Relaxed structures: amorphous Sn69In23Zn8 oxide

A learned potential made each cell by melting and quenching, and DFT then relaxed it at 0 K.

A cell of the glass, with its volume free (In8O65Sn25Zn3), relaxed in r2SCAN+rVV10:
101
Lattice="10.8908 0 0 0 10.8908 0 0 0 10.8908" pbc="T T T"
In 6.551 0.873 0.001
O 5.529 8.904 0.01
O 4.734 5.764 0.162
O 10.335 0.727 0.717
O 8.185 6.06 0.682
O 4.665 1.186 0.843
O 2.618 10.765 0.784
Sn 3.279 4.581 1.008
Zn 1.09 6.595 0.994
O 7.565 2.245 1.084
Sn 6.454 5.113 1.205
O 1.739 3.257 1.337
Sn 0.764 10.272 1.333
O 1.982 8.308 1.393
O 7.375 10.349 1.415
Sn 9.235 7.616 1.451
Sn 8.8 0.967 1.904
O 4.929 3.872 1.906
O 10.563 6.372 2.248
Sn 6.283 8.852 2.181
O 4.254 9.189 2.187
O 5.886 6.812 2.258
O 10.281 9.169 2.261
O 2.549 5.863 2.438
In 3.631 0.401 2.642
O 1.416 0.482 2.903
O 9.692 2.51 2.862
O 7.163 4.435 3.03
O 8.045 8.01 2.996
O 5.731 1.039 3.114
Sn 3.098 7.711 3.057
In 0.89 2.495 3.155
Sn 5.48 2.975 3.596
O 8.655 0.174 3.769
O 3.584 2.193 3.949
O 6.187 9.481 4.146
Sn 8.799 3.615 4.259
O 10.751 4.274 4.322
In 6.215 6.134 4.264
In 0.461 6.171 4.287
O 1.488 7.963 4.318
In 9.437 9.155 4.272
O 4.367 7.249 4.449
Sn 6.843 0.416 4.644
O 3.227 10.208 4.716
O 7.114 2.478 4.83
O 4.889 4.523 4.767
O 1.26 1.977 5.149
O 9.751 7.258 5.295
O 7.901 4.993 5.461
O 10.668 10.107 5.642
Sn 3.08 1.123 5.67
In 4.927 8.885 5.707
O 1.855 4.978 5.858
O 6.62 7.337 5.888
O 9.629 2.705 5.951
O 5.236 0.664 6.068
Sn 1.536 9.086 6.062
O 7.86 10.589 6.272
Sn 3.781 4.463 6.42
Sn 0.723 3.319 6.534
Sn 8.328 6.66 6.595
O 3.21 8.199 6.699
Sn 9.51 0.817 6.865
O 3.024 2.685 6.984
Zn 7.459 3.587 7.037
O 2.047 10.804 7.007
O 5.593 4.136 7.438
O 7.874 1.832 7.728
O 0.633 7.946 7.651
Sn 6.397 0.409 7.756
O 0.189 1.751 7.796
O 5.635 9.337 7.779
O 8.576 5.144 7.936
O 3.565 5.653 8.04
O 8.461 8.04 8.058
Zn 4.268 7.721 8.224
O 0.76 4.358 8.335
O 10.138 10.401 8.332
In 1.606 6.332 8.644
Sn 1.15 0.157 8.796
O 5.99 6.837 8.822
O 5.442 1.534 9.112
Sn 10.136 8.533 9.11
Sn 5.177 4.956 9.221
O 3.226 10.581 9.271
Sn 6.879 8.577 9.351
O 7.379 10.528 9.364
O 2.98 7.679 9.664
O 1.68 1.763 9.908
Sn 8.87 5.166 9.886
O 10.46 6.634 9.911
Sn 3.689 1.523 10.071
O 3.763 3.553 10.095
O 6.906 4.376 10.197
O 0.72 9.522 10.205
Sn 0.844 3.522 10.252
O 9.85 3.661 10.63
O 1.788 5.317 10.618
O 8.666 8.52 10.612
Sn 3.453 9.141 10.858

A cell of the glass, with its volume free (In8O63Sn24Zn3), relaxed in r2SCAN+rVV10:
98
Lattice="10.8227 0 0 0 10.8227 0 0 0 10.8227" pbc="T T T"
O 6.44 4.67 0.028
Sn 9.007 0.633 0.165
O 4.479 1.94 0.362
O 4.551 9.94 0.475
O 10.667 7.296 0.604
O 9.224 4.89 0.741
O 1.343 2.139 1.005
Sn 3.022 3.265 0.964
O 1.534 4.679 0.985
Sn 5.891 0.699 1.103
Sn 7.672 3.547 1.171
O 9.415 2.46 1.274
O 4.084 5.157 1.273
Sn 5.817 6.217 1.259
O 7.747 7.142 1.268
O 2.879 7.724 1.274
O 7.414 10.188 1.279
In 0.388 9.083 1.466
O 10.242 0.083 1.662
Sn 2.46 6.017 2.149
Sn 9.666 6.377 2.091
O 6.605 2.214 2.323
Sn 3.825 9.173 2.276
O 5.498 7.961 2.401
Sn 0.099 1.831 2.549
O 1.883 9.756 2.633
O 4.732 0.196 2.734
O 6.607 4.861 2.661
O 9.477 8.351 2.724
Sn 7.471 8.723 2.755
O 3.467 3.189 3.006
O 0.716 6.491 2.989
O 9.18 5.177 3.595
In 5.432 3.231 3.677
O 0.884 3.676 3.67
O 1.528 1.153 3.872
O 9.418 2.196 3.921
O 3.204 5.97 4.063
O 6.988 10.213 4.078
Zn 7.439 5.593 4.4
O 7.315 7.526 4.403
O 3.678 9.38 4.407
Sn 1.374 10.11 4.568
Sn 5.168 0.205 4.723
Sn 2.335 2.739 4.783
Sn 10.109 3.86 4.882
O 10.225 10.493 4.875
In 8.436 0.679 5.003
In 1.268 6.433 5.033
O 0.663 8.341 5.062
O 4.04 1.793 5.229
O 6.588 1.831 5.173
O 5.791 4.493 5.354
O 8.389 4.194 5.855
Sn 4.214 5.63 5.918
O 5.214 7.361 6.081
O 0.389 2.581 6.16
O 2.742 4.174 6.161
O 10.721 5.378 6.163
Sn 6.936 8.354 6.255
Sn 3.67 8.697 6.392
In 10.021 9.004 6.445
O 5.366 9.926 6.389
O 2.279 10.188 6.411
O 2.695 6.914 6.501
O 8.119 9.959 6.548
O 8.645 7.282 6.654
Sn 6.874 3.162 6.769
O 8.255 1.681 7.304
Sn 9.122 5.49 7.53
O 10.688 0.019 7.65
Sn 10.224 1.961 7.815
O 0.648 8.292 7.799
O 7.276 4.801 7.967
O 4.385 5.498 7.965
O 5.412 2.869 8.087
In 2.5 4.758 8.229
Zn 7.434 10.742 8.265
O 6.635 8.602 8.356
O 3.395 8.874 8.445
Sn 1.569 10.091 8.413
O 10.005 3.894 8.506
O 2.502 0.954 8.749
O 5.61 0.175 9.14
Zn 5.713 4.781 9.105
Sn 4.236 1.715 9.162
O 9.315 6.745 9.158
O 1.061 5.572 9.334
Sn 0.393 7.393 9.536
Sn 5.01 9.056 9.549
O 3.102 3.402 9.688
O 8.641 9.93 9.708
O 10.302 1.693 9.797
In 7.862 7.938 10.029
O 1.041 9.25 10.204
O 5.733 7.346 10.368
In 10.773 3.744 10.606
O 7.316 1.753 10.725

A cell of the glass, with its volume free (In8O63Sn24Zn3), relaxed in r2SCAN+rVV10:
98
Lattice="10.8393 0 0 0 10.8393 0 0 0 10.8393" pbc="T T T"
O 2.041 9.586 0.005
O 5.775 1.06 0.244
O 5.769 6.032 0.251
O 0.656 0.813 0.435
O 6.948 3.525 0.422
O 3.178 1.642 0.476
O 10.63 4.745 0.528
O 7.826 10.529 0.491
Sn 0.49 2.808 0.632
Zn 3.884 5.293 0.57
Sn 9.051 8.939 0.801
Zn 4.835 2.583 0.91
O 10.319 7.374 0.92
Sn 5.886 10.102 1.177
Sn 2.416 0.129 1.435
O 8.224 5.858 1.461
O 7.111 8.524 1.842
O 8.398 2.065 1.975
O 4.26 4.037 1.988
Sn 6.425 6.663 2.023
Sn 7.913 3.985 2.158
Sn 10.792 5.903 2.236
O 4.144 10.138 2.247
O 9.805 9.908 2.344
O 1.852 5.505 2.396
O 1.197 2.64 2.504
O 4.57 7.024 2.621
O 6.432 0.303 2.917
Sn 2.701 3.817 3.14
O 9.647 4.365 3.093
In 8.467 0.382 3.247
O 1.544 10.512 3.174
O 6.605 5.014 3.322
O 3.493 1.679 3.733
O 10.254 7.203 3.672
In 0.036 9.152 3.981
Sn 4.969 0.227 4.254
O 9.85 1.35 4.457
Sn 4.142 7.481 4.457
Sn 1.88 0.9 4.745
O 2.311 8.035 4.818
O 5.368 9.047 4.774
In 9.855 3.337 4.936
O 2.992 4.573 4.902
O 7.554 7.328 4.908
O 8.805 9.869 4.889
O 6.163 2.836 5.09
O 0.098 5.107 5.305
Sn 9.343 6.479 5.343
Sn 6.359 4.785 5.399
O 1.051 2.492 5.578
O 0.659 10.367 5.649
O 8.341 4.779 5.657
O 3.485 10.836 5.713
O 6.444 0.32 5.758
O 4.982 6.198 5.766
Sn 7.212 9.077 5.984
Sn 9.76 0.396 6.328
O 10.343 7.844 6.349
Sn 1.624 4.297 6.37
O 8.701 2.255 6.591
In 1.633 8.03 6.767
Sn 6.535 2.038 6.945
O 6.102 4.035 7.43
Zn 4.079 5.447 7.448
O 2.111 6.086 7.383
O 8.596 10.037 7.428
O 7.833 7.613 7.544
O 3.111 3.736 7.574
O 5.862 9.354 7.606
Sn 4.096 10.436 7.606
O 0.071 4.08 7.855
O 4.936 1.354 7.982
O 3.348 8.613 7.968
O 10.565 1.129 8.126
O 0.674 9.225 8.119
Sn 9.62 8.432 8.291
Sn 9.417 2.902 8.446
O 2.533 0.494 8.605
O 5.387 6.306 8.617
O 7.549 1.992 8.826
O 10.471 6.727 8.974
Sn 6.387 7.972 8.977
O 8.263 4.668 9.078
In 3.295 2.381 9.162
In 1.196 5.348 9.261
Sn 6.282 4.626 9.488
Sn 0.77 10.7 9.459
O 1.677 3.458 10.039
O 4.588 3.774 10.037
In 3.25 8.18 10.027
O 9.937 9.644 9.974
O 8.051 7.849 10.115
O 9.582 2.437 10.42
In 9.162 5.999 10.394
O 2.664 6.308 10.382
O 5.206 8.939 10.386
Sn 7.71 1.634 10.832

A cell of the glass, with its volume free (In8O65Sn25Zn3), relaxed in r2SCAN+rVV10:
101
Lattice="10.9166 0 0 0 10.9166 0 0 0 10.9166" pbc="T T T"
Sn 8.615 4.602 0.145
O 5.808 2.839 0.159
O 10.752 8.231 0.182
Sn 1.156 6.755 0.26
O 8.3 6.626 0.398
O 9.405 10.575 0.356
O 8.772 2.611 0.518
Sn 4.34 4.072 0.504
O 7.231 9.106 0.674
O 4.096 10.515 0.801
Zn 2.593 0.88 0.994
Sn 6.39 7.336 1.059
O 5.48 5.534 1.392
O 0.708 2.89 1.5
O 10.776 5.677 1.591
O 4.661 8.126 1.667
O 6.655 0.789 1.85
O 1.952 7.864 1.755
In 0.424 9.289 1.999
Sn 8.131 10.278 2.012
O 1.07 0.291 2.069
O 8 4.424 2.119
O 3.186 4.135 2.16
Sn 7.625 2.434 2.459
In 9.228 6.811 2.52
O 9.4 8.882 2.604
Sn 4.972 10.693 2.641
O 3.601 1.261 2.659
O 9.152 0.973 2.797
Sn 0.968 4.405 2.818
O 7.191 6.976 2.94
O 5.714 3.305 2.974
Sn 3.361 7.491 3.153
Sn 0.107 1.582 3.258
Sn 6.277 5.213 3.27
O 6.649 9.612 3.34
O 3.57 9.51 3.502
Sn 3.82 2.912 3.618
O 1.82 5.993 3.648
O 10.225 3.381 3.797
O 0.773 8.821 4.063
O 4.723 6.257 4.184
O 1.882 3.172 4.271
O 7.548 2.117 4.529
O 9.861 6.506 4.473
O 5.233 0.456 4.715
O 7.498 4.842 4.781
O 0.731 0.602 4.95
In 2.264 9.974 4.982
Sn 0.771 7.08 5.072
O 2.759 7.707 5.252
Sn 6.538 9.779 5.321
O 4.33 3.059 5.494
Sn 8.69 3.317 5.671
In 8.192 6.472 5.82
O 8.235 8.642 5.781
O 5.009 8.828 5.959
Sn 5.898 1.834 6.073
Sn 4.477 6.958 6.213
O 0.952 5.525 6.343
In 2.364 3.773 6.378
O 7.044 0.157 6.708
O 10.108 2.374 6.665
O 9.217 4.876 6.789
O 0.266 8.297 6.784
O 6.368 6.572 6.928
Sn 0.458 0.951 6.978
O 7.103 3.12 6.986
O 3.703 5.261 6.987
O 2.086 10.336 7.041
O 2.127 1.936 7.357
Sn 9.319 8.952 7.429
O 4.97 1.796 7.91
O 3.412 7.625 7.917
Sn 10.68 5.437 8.014
O 9.207 6.986 8.075
O 10.226 10.597 8.072
Sn 1.732 8.686 8.18
O 1.54 4.281 8.474
Zn 6.597 10.585 8.627
In 3.362 0.763 8.724
In 7.127 6.785 8.836
Sn 3.03 5.789 8.871
O 7.904 9.03 8.862
In 6.275 3.051 9.02
O 1.008 6.835 8.989
O 4.807 10.14 9.049
O 7.533 1.261 9.222
O 0.101 1.778 9.44
O 4.503 4.644 9.522
O 7.439 4.787 9.477
O 2.266 9.825 9.727
O 10.32 4.621 9.926
Sn 9.259 1.177 10.057
O 5.658 7.518 10.088
Sn 1.085 3.281 10.31
O 2.793 2.137 10.43
O 3.046 7.191 10.428
Sn 4.11 8.918 10.494
Zn 8.947 8.708 10.556
O 2.104 4.946 10.913

A cell of the glass, with its volume free (In8O63Sn24Zn3), relaxed in r2SCAN+rVV10:
98
Lattice="10.7341 0 0 0 10.7341 0 0 0 10.7341" pbc="T T T"
O 2.715 0.062 0.205
Sn 7.064 9.943 0.337
Sn 10.169 9.019 0.441
O 7.327 2.979 0.733
Zn 10.609 6.053 0.662
O 4.645 4.043 0.842
O 1.619 2.442 1.197
Sn 2.618 4.195 1.228
Sn 4.664 8.003 1.256
O 2.575 8.068 1.346
Sn 5.592 2.245 1.443
O 9.882 4.262 1.422
O 8.761 10.069 1.41
O 0.543 10.5 1.374
O 9.535 7.424 1.58
O 6.66 8.261 1.614
O 1.412 5.625 1.897
O 6.572 0.433 1.974
O 7.2 5.476 2.057
Sn 2.373 9.949 2.073
Sn 8.231 3.75 2.404
O 4.135 6.419 2.451
O 9.049 1.847 2.571
O 4.282 1.439 2.71
In 0.324 1.602 2.66
O 4.196 9.369 2.736
Sn 7.992 7.202 2.875
O 3.405 3.974 3.146
Sn 8.302 0.117 3.222
Sn 2.252 6.96 3.196
O 6.304 3.291 3.306
Sn 5.346 5.102 3.267
O 1.086 8.587 3.411
O 2.015 0.565 3.527
Zn 5.283 10.683 3.616
O 8.394 8.935 3.913
Sn 3.092 2.236 4.154
O 6.512 6.574 4.159
O 10.116 0.025 4.3
O 8.765 3.781 4.343
O 9.646 6.715 4.344
O 0.95 2.77 4.414
O 7.022 0.679 4.675
O 1.637 5.663 4.682
Sn 10.281 8.639 4.717
In 10.524 4.739 4.855
O 3.158 7.674 5.105
O 4.675 5.229 5.219
In 6.977 2.872 5.367
O 4.622 2.538 5.488
O 4.854 10.129 5.45
In 0.428 1.079 5.788
O 2.517 1.074 6.025
In 2.968 9.568 6.046
Sn 2.989 5.927 6.183
Sn 6.156 6.349 6.168
O 6.933 8.174 6.229
O 0.761 9.303 6.264
O 7.342 4.742 6.376
Sn 6.469 10.458 6.569
O 10.387 4.566 6.937
O 7.209 1.667 7.052
O 2.508 4.048 7.068
O 8.495 10.012 7.153
Sn 3.646 2.368 7.261
O 10.153 1.694 7.37
O 4.539 6.4 7.505
O 9.579 7.302 7.524
O 1.73 6.487 7.694
O 4.987 0.876 7.83
Sn 8.736 5.255 7.875
Sn 7.878 8.246 8.057
In 0.733 8.244 8.248
O 3.132 9.266 8.206
O 5.046 3.555 8.306
O 6.1 9.328 8.321
O 7.129 6.392 8.38
Sn 1.096 4.698 8.491
Sn 9.293 0.459 8.598
Zn 4.644 8.019 8.607
O 2.662 1.445 8.796
Sn 6.481 2.245 8.874
O 8.003 3.583 8.881
O 0.221 10.126 9.212
Sn 4.032 0.022 9.422
O 0.639 3.042 9.443
O 10.067 5.29 9.496
O 7.511 0.653 9.589
In 4.615 5.118 9.567
O 8.466 8.95 9.887
O 2.556 4.857 10.009
Sn 1.192 1.244 10.211
O 5.16 1.574 10.332
O 4.813 6.995 10.261
O 0.511 7.654 10.253
O 9.887 1.29 10.414
In 9.43 3.326 10.363
O 5.104 9.598 10.705

A cell of the glass, with its volume free (In8O62Sn24Zn2), relaxed in r2SCAN+rVV10:
96
Lattice="10.7508 0 0 0 10.7508 0 0 0 10.7508" pbc="T T T"
O 6.834 3.251 0.047
O 9.002 8.352 0.204
O 4.352 8.973 0.265
O 2.791 6.417 0.56
O 2.655 3.239 0.825
O 10.076 2.574 0.944
Sn 6.5 5.02 0.92
Sn 5.716 10.383 0.913
O 5.462 6.699 1.031
O 8.49 5.268 1.053
In 10.708 8.21 1.294
Zn 2.826 1.454 1.646
Sn 9.072 0.85 1.698
In 2.218 4.968 1.877
In 3.766 7.862 1.958
O 10.441 10.284 2.119
O 7.483 10.405 2.098
Sn 9.55 4.013 2.24
O 4.682 1.023 2.29
O 0.212 5.398 2.412
O 5.416 9.223 2.733
O 6.085 4.211 2.815
O 8.898 7.715 2.795
O 8.252 2.344 2.892
Zn 6.192 2.263 3.061
O 3.345 6.283 3.144
O 0.757 7.895 3.172
O 2.991 9.434 3.244
O 1.808 1.073 3.263
Sn 7.239 8.616 3.314
O 10.641 3.003 3.723
O 2.663 3.911 3.696
In 1.029 9.908 3.717
O 8.733 4.945 3.945
Sn 10.111 6.571 3.936
O 6.314 6.98 3.938
Sn 4.334 10.667 4.044
O 6.039 0.944 4.525
Sn 6.509 5.182 4.628
Sn 1.745 2.482 4.655
Sn 2.889 5.58 4.897
Sn 9.134 2.975 5.012
O 0.858 5.955 5.175
O 7.286 9.326 5.19
O 3.381 1.442 5.339
O 8.933 1.076 5.613
O 7.195 3.426 5.577
O 4.703 5.123 5.683
O 9.637 7.565 5.668
O 0.718 9.653 5.783
O 2.823 7.319 6.012
O 4.325 9.868 5.959
Sn 7.113 0.388 6.129
O 0.432 2.306 6.153
O 2.339 4.129 6.383
O 7.266 5.961 6.407
O 9.555 4.231 6.536
Sn 0.749 7.659 6.476
In 7.771 7.959 6.737
In 10.565 0.423 6.97
Sn 3.746 0.771 7.214
Sn 3.95 8.354 7.292
O 5.737 1.104 7.42
Sn 0.595 4.224 7.444
Sn 7.709 4.366 7.495
O 8.182 10.157 7.53
In 3.986 4.69 7.717
O 5.865 8.103 7.83
O 1.828 0.783 7.868
O 0.608 6.188 7.902
O 1.768 8.391 8.112
O 7.857 2.403 8.236
O 5.858 4.135 8.31
O 3.83 2.479 8.522
O 8.918 7.809 8.465
O 3.754 9.946 8.56
O 3.854 6.791 8.763
O 0.308 2.827 8.907
O 10.508 10.337 8.896
O 2.254 4.601 9.027
O 9.028 4.725 9.014
Sn 5.973 2.276 9.158
Sn 1.783 10.087 9.363
Sn 8.638 9.668 9.452
Sn 1.81 6.748 9.612
Sn 2.167 2.643 9.736
O 6.946 6.186 9.828
In 9.13 2.741 9.851
Sn 5.558 7.674 9.884
Sn 8.966 6.485 10.011
O 6.736 9.336 10.177
O 5.186 1.037 10.416
O 8.536 0.728 10.498
O 0.103 6.374 10.647
O 2.067 0.855 10.656
O 1.533 8.653 10.704
